Relaxed surfaces of MoN2 (P-6m2)

Miller indices refer to the conventional cell with roughly a = 2.9 Å, c = 3.9 Å. A slab's termination, or an adsorbate's site, needn't be the most stable one. Unless it was free, the lattice is the bulk crystal's, which may come from another functional.

A (0001) slab (4 Mo and 8 N atoms), relaxed in r2SCAN:
12
Lattice="2.9058 0 0 -1.4529 2.5165 0 0 0 28.6926" pbc="T T F"
N 0 1.678 7.436
Mo 0 0 8.484
N 0 1.678 9.784
N 0 1.678 11.167
Mo 0 0 12.409
N 0 1.678 13.651
N 0 1.678 15.041
Mo 0 0 16.284
N 0 1.678 17.526
N 0 1.678 18.909
Mo 0 0 20.209
N 0 1.678 21.257

A (10-13) slab (10 Mo and 20 N atoms), relaxed in r2SCAN with the first 10 atoms held:
30
Lattice="2.9058 0 0 1.4529 8.4865 0 0 0 25.9852" pbc="T T F"
Mo 2.906 3.541 11.46
N 2.906 5.601 11.799
N 1.453 8.475 11.888
Mo 1.453 1.302 12.609
N 1.453 3.362 12.948
N 2.906 6.236 13.037
Mo 1.453 7.55 13.759
N 2.906 1.123 14.098
N 1.453 3.997 14.186
Mo 2.906 5.311 14.908
N 1.453 0.756 7.346
Mo 2.906 1.819 8.036
N 2.906 3.619 8.514
N 1.453 6.806 8.518
Mo 2.906 7.979 9.113
N 1.453 1.561 9.549
N 2.906 4.408 9.503
Mo 1.453 5.78 10.277
N 1.453 7.844 10.658
N 1.453 2.207 10.756
N 2.906 1.757 15.32
N 2.906 7.387 15.256
Mo 1.453 3.07 16.078
N 1.453 5.217 16.409
N 2.906 8.043 16.468
Mo 2.906 0.899 17.258
N 2.906 2.841 17.46
N 1.453 5.958 17.494
Mo 2.906 7.089 18.309
N 1.453 0.439 18.651

A (10-12) slab (10 Mo and 20 N atoms), relaxed in r2SCAN with the first 12 atoms held:
30
Lattice="2.9058 0 0 0 6.3526 0 0 0 28.8716" pbc="T T F"
N 0 1.314 11.896
N 1.453 4.823 12.329
Mo 1.453 2.736 12.369
N 1.453 5.673 13.432
Mo 0 0.742 13.904
N 0 2.83 13.865
N 0 3.679 14.967
N 1.453 0.836 15.4
Mo 1.453 5.101 15.44
N 1.453 1.685 16.503
N 0 5.195 16.936
Mo 0 3.107 16.975
N 1.453 1.214 7.311
Mo 0 2.4 7.816
N 0 4.274 7.885
N 0 5.213 8.748
Mo 1.453 0.366 9.238
N 1.453 2.461 9.327
N 1.453 3.31 10.394
N 0 0.473 10.764
Mo 0 4.744 10.838
N 0 6.045 18.047
Mo 1.453 1.111 18.508
N 1.453 3.198 18.47
N 1.453 4.057 19.54
N 0 1.276 20.019
Mo 0 5.489 20.078
N 0 2.229 20.955
Mo 1.453 3.512 21.489
N 1.453 5.424 21.501
